Relaxed surfaces of InPaO3 (Pm-3m)

Miller indices refer to the conventional cell with roughly a = 4.4 Å. A slab's termination, or an adsorbate's site, needn't be the most stable one. Unless it was free, the lattice is the bulk crystal's, which may come from another functional.

A (100) slab (8 In, 24 O and 8 Pa atoms), relaxed in r2SCAN:
40
Lattice="4.3749 0 0 0 8.7498 0 0 0 32.9997" pbc="T T F"
In 0 8.037 7.681
O 2.187 6.87 8.014
O 2.187 4.218 9.752
O 0 6.958 9.877
O 0 2.09 9.968
Pa 2.187 2.189 10.019
Pa 2.187 6.474 9.956
O 2.187 0.117 10.215
In 0 8.663 11.787
O 2.187 6.519 12.079
O 2.187 2.412 12.174
In 0 4.212 12.351
O 2.187 0.008 14.322
Pa 2.187 2.161 14.341
O 0 2.486 14.289
O 0 6.447 14.348
Pa 2.187 6.6 14.303
O 2.187 4.404 14.373
In 0 4.343 16.297
O 2.187 2.25 16.493
O 2.187 6.625 16.507
In 0 8.718 16.703
O 2.187 0.029 18.627
O 0 2.072 18.652
Pa 2.187 2.226 18.697
O 2.187 4.383 18.677
Pa 2.187 6.536 18.658
O 0 6.861 18.711
In 0 8.587 20.648
O 2.187 6.787 20.826
O 2.187 2.144 20.92
In 0 4.288 21.212
O 2.187 4.492 22.784
Pa 2.187 2.099 23.043
O 0 6.465 23.032
Pa 2.187 6.564 22.98
O 0 2.583 23.123
O 2.187 8.593 23.248
O 2.187 2.495 24.986
In 0 3.662 25.318

A (100) slab (8 In, 24 O and 8 Pa atoms), relaxed in r2SCAN with the first 20 atoms held:
40
Lattice="4.3749 0 0 0 8.7498 0 0 0 30.8122" pbc="T T F"
In 0 0 12.125
O 2.187 2.187 12.125
In 0 4.375 12.125
O 2.187 6.562 12.125
O 2.187 0 14.312
O 0 2.187 14.312
Pa 2.187 2.187 14.312
O 2.187 4.375 14.312
O 0 6.562 14.312
Pa 2.187 6.562 14.312
In 0 0 16.5
O 2.187 2.187 16.5
In 0 4.375 16.5
O 2.187 6.562 16.5
O 2.187 0 18.687
O 0 2.187 18.687
Pa 2.187 2.187 18.687
O 2.187 4.375 18.687
O 0 6.562 18.687
Pa 2.187 6.562 18.687
In 0 1.503 7.343
In 0 7.247 7.343
O 2.187 2.057 7.787
O 2.187 6.692 7.787
O 0 2.055 9.656
O 0 6.694 9.656
Pa 2.187 2.188 9.92
Pa 2.187 6.562 9.92
O 2.187 0 10.127
O 2.187 4.375 10.093
In 0 0 20.887
O 2.187 2.186 20.928
In 0 4.375 20.892
O 2.187 6.563 20.928
Pa 2.187 2.187 23.034
Pa 2.187 6.563 23.034
O 2.187 0 23.17
O 0 2.188 23.169
O 2.187 4.375 23.167
O 0 6.562 23.169

A (110) slab (5 In, 15 O and 5 Pa atoms), relaxed in r2SCAN:
25
Lattice="4.3749 0 0 0 6.1871 0 0 0 30.9677" pbc="T T F"
O 2.187 1.444 8.005
In 0 2.539 8.305
O 0 0.354 9.327
Pa 2.187 0.028 9.411
O 2.187 4.61 10.715
O 2.187 1.485 11.012
In 0 0.378 12.433
O 0 2.892 12.428
Pa 2.187 3.154 12.385
O 2.187 1.517 13.883
O 2.187 4.587 14.003
Pa 2.187 0.046 15.484
In 0 3.349 15.484
O 0 6.075 15.484
O 2.187 4.587 16.965
O 2.187 1.517 17.085
In 0 0.378 18.535
O 0 2.892 18.54
Pa 2.187 3.154 18.583
O 2.187 1.485 19.956
O 2.187 4.61 20.252
Pa 2.187 0.028 21.557
O 0 0.354 21.641
In 0 2.539 22.662
O 2.187 1.444 22.962

A (211) slab (6 In, 18 O and 6 Pa atoms), relaxed in r2SCAN with the first 12 atoms held:
30
Lattice="6.1871 0 0 0 7.5776 0 0 0 26.2163" pbc="T T F"
O 1.547 2.526 11.322
O 4.64 2.526 11.322
Pa 0 1.263 12.215
In 0 5.052 12.215
O 3.094 5.052 12.215
O 1.547 0 13.108
O 4.64 0 13.108
O 0 2.526 14.001
In 3.094 2.526 14.001
Pa 3.094 6.315 14.001
O 1.547 5.052 14.894
O 4.64 5.052 14.894
O 4.865 0.08 7.936
In 5.444 2.396 8.035
In 2.713 0.455 8.284
O 3.344 2.426 8.737
Pa 6.116 6.237 8.842
O 1.399 5.008 9.507
O 4.551 5.022 9.452
O 0.088 7.506 10.424
Pa 3.064 3.745 10.469
Pa 6.158 3.832 15.748
O 3.182 0.071 15.792
O 4.492 2.57 16.709
O 1.457 2.556 16.765
Pa 3.022 1.341 17.375
O 0.25 5.152 17.479
In 5.807 7.122 17.932
In 2.35 5.182 18.181
O 1.772 7.498 18.281

A (210) slab (12 In, 36 O and 12 Pa atoms), relaxed in r2SCAN with the first 24 atoms held:
60
Lattice="8.7498 0 0 0 9.7826 0 0 0 27.2391" pbc="T T F"
O 2.187 2.935 11.663
O 6.562 2.935 11.663
In 0 7.826 11.663
In 4.375 7.826 11.663
O 0 0.978 12.641
Pa 2.187 0.978 12.641
O 4.375 0.978 12.641
Pa 6.562 0.978 12.641
O 2.187 5.87 12.641
O 6.562 5.87 12.641
In 0 3.913 13.62
In 4.375 3.913 13.62
O 2.187 8.804 13.62
O 6.562 8.804 13.62
O 2.187 1.957 14.598
O 6.562 1.957 14.598
O 0 6.848 14.598
Pa 2.187 6.848 14.598
O 4.375 6.848 14.598
Pa 6.562 6.848 14.598
In 0 0 15.576
In 4.375 0 15.576
O 2.187 4.891 15.576
O 6.562 4.891 15.576
In 3.07 2.786 7.575
In 8.657 5.341 7.805
O 2.206 0.727 7.925
O 4.613 8.765 8.58
O 8.672 8.638 8.655
O 1.407 3.737 8.807
Pa 2.253 8.778 8.826
O 7.176 4.043 8.874
Pa 6.643 8.747 8.869
In 8.427 2.215 9.042
O 6.604 6.816 9.628
O 2.178 6.861 9.555
O 4.273 4.821 10.55
Pa 2.135 4.839 10.693
Pa 6.511 4.865 10.7
O 6.53 9.603 10.74
O 2.251 9.596 10.758
O 0.019 5.073 10.914
O 4.394 2.753 16.326
Pa 2.136 2.961 16.539
Pa 6.51 2.987 16.546
O 2.155 8.005 16.499
O 6.626 8.013 16.481
O 8.648 3.005 16.689
O 2.229 1.011 17.611
O 6.553 0.965 17.684
In 4.052 5.611 18.198
O 2.801 3.783 18.365
O 5.782 4.089 18.433
Pa 6.628 8.831 18.414
Pa 2.268 8.862 18.37
O 4.297 8.971 18.585
O 0.238 8.844 18.659
O 6.581 7.099 19.315
In 4.282 2.485 19.434
In 7.445 5.04 19.664
